Relaxed crystal structures

Ca3FeRhO6 (R-3c), relaxed in r2SCAN+U:
{"group": "R-3c", "cell": {"a": 9.144, "c": 10.783}, "sites": [["Ca", "18e", 0.3691, 0, 0.25], ["Fe", "6a", 0, 0, 0.25], ["Rh", "6b", 0, 0, 0], ["O", "36f", 0.0204, 0.1785, 0.3792]]}

CaFe6O10 (P-1), relaxed in r2SCAN+U:
{"group": "P-1", "cell": {"a": 10.555, "b": 10.95, "c": 9.117, "alpha": 105.98, "beta": 95.14, "gamma": 123.98}, "sites": [["Ca", "2i", 0.2128, 0.6358, 0.3793], ["Ca", "2i", 0.6636, 0.6192, 0.3667], ["Fe", "1b", 0, 0, 0.5], ["Fe", "1c", 0, 0.5, 0], ["Fe", "2i", 0.3081, 0.8519, 0.165], ["Fe", "2i", 0.7851, 0.8356, 0.1476], ["Fe", "2i", 0.0935, 0.9374, 0.0595], ["Fe", "2i", 0.5975, 0.9447, 0.0594], ["Fe", "2i", 0.9947, 0.7409, 0.2581], ["Fe", "2i", 0.4689, 0.2368, 0.3379], ["Fe", "2i", 0.9676, 0.2305, 0.3516], ["Fe", "2i", 0.7825, 0.3487, 0.236], ["Fe", "2i", 0.2672, 0.3447, 0.2291], ["Fe", "2i", 0.6428, 0.9559, 0.4349], ["Fe", "2i", 0.3682, 0.568, 0.0395], ["O", "2i", 0.3285, 0.0455, 0.1501], ["O", "2i", 0.8335, 0.0495, 0.1513], ["O", "2i", 0.5392, 0.9603, 0.2592], ["O", "2i", 0.0246, 0.9448, 0.2619], ["O", "2i", 0.2347, 0.8605, 0.3654], ["O", "2i", 0.7701, 0.8877, 0.3716], ["O", "2i", 0.5157, 0.1996, 0.5122], ["O", "2i", 0.9526, 0.7891, 0.4683], ["O", "2i", 0.8558, 0.3097, 0.3946], ["O", "2i", 0.3685, 0.3279, 0.3871], ["O", "2i", 0.6349, 0.1531, 0.0492], ["O", "2i", 0.1307, 0.1486, 0.0464], ["O", "2i", 0.5626, 0.7425, 0.0343], ["O", "2i", 0.0655, 0.7369, 0.0556], ["O", "2i", 0.2372, 0.6284, 0.1117], ["O", "2i", 0.7622, 0.6348, 0.1405], ["O", "2i", 0.4259, 0.519, 0.1962], ["O", "2i", 0.9565, 0.5306, 0.2118], ["O", "2i", 0.139, 0.3869, 0.3128], ["O", "2i", 0.6575, 0.3978, 0.3189]]}

Fe3RhO6 (Cm), relaxed in r2SCAN+U:
{"group": "Cm", "cell": {"a": 12.518, "b": 3.106, "c": 5.937, "beta": 103.79}, "sites": [["Fe", "2a", 0.0905, 0, 0.7946], ["Fe", "2a", 0.9115, 0, 0.1979], ["Fe", "2a", 0.3431, 0, 0.6814], ["Rh", "2a", 0.6628, 0, 0.3251], ["O", "2a", 0.1645, 0, 0.1085], ["O", "2a", 0.8376, 0, 0.8823], ["O", "2a", 0.1753, 0, 0.5613], ["O", "2a", 0.8298, 0, 0.4323], ["O", "2a", 0.496, 0, 0.2435], ["O", "2a", 0.5064, 0, 0.7395]]}

Ca2FeRhO6 (P21/c), relaxed in r2SCAN+U:
{"group": "P2_1/n", "cell": {"a": 5.35, "b": 5.483, "c": 7.663, "beta": 89.83}, "sites": [["Ca", "4e", 0.9883, 0.0541, 0.2481], ["Fe", "2c", 0, 0.5, 0], ["Rh", "2b", 0.5, 0, 0], ["O", "4e", 0.0862, 0.4765, 0.2496], ["O", "4e", 0.6932, 0.2903, 0.0439], ["O", "4e", 0.2013, 0.2036, 0.9542]]}
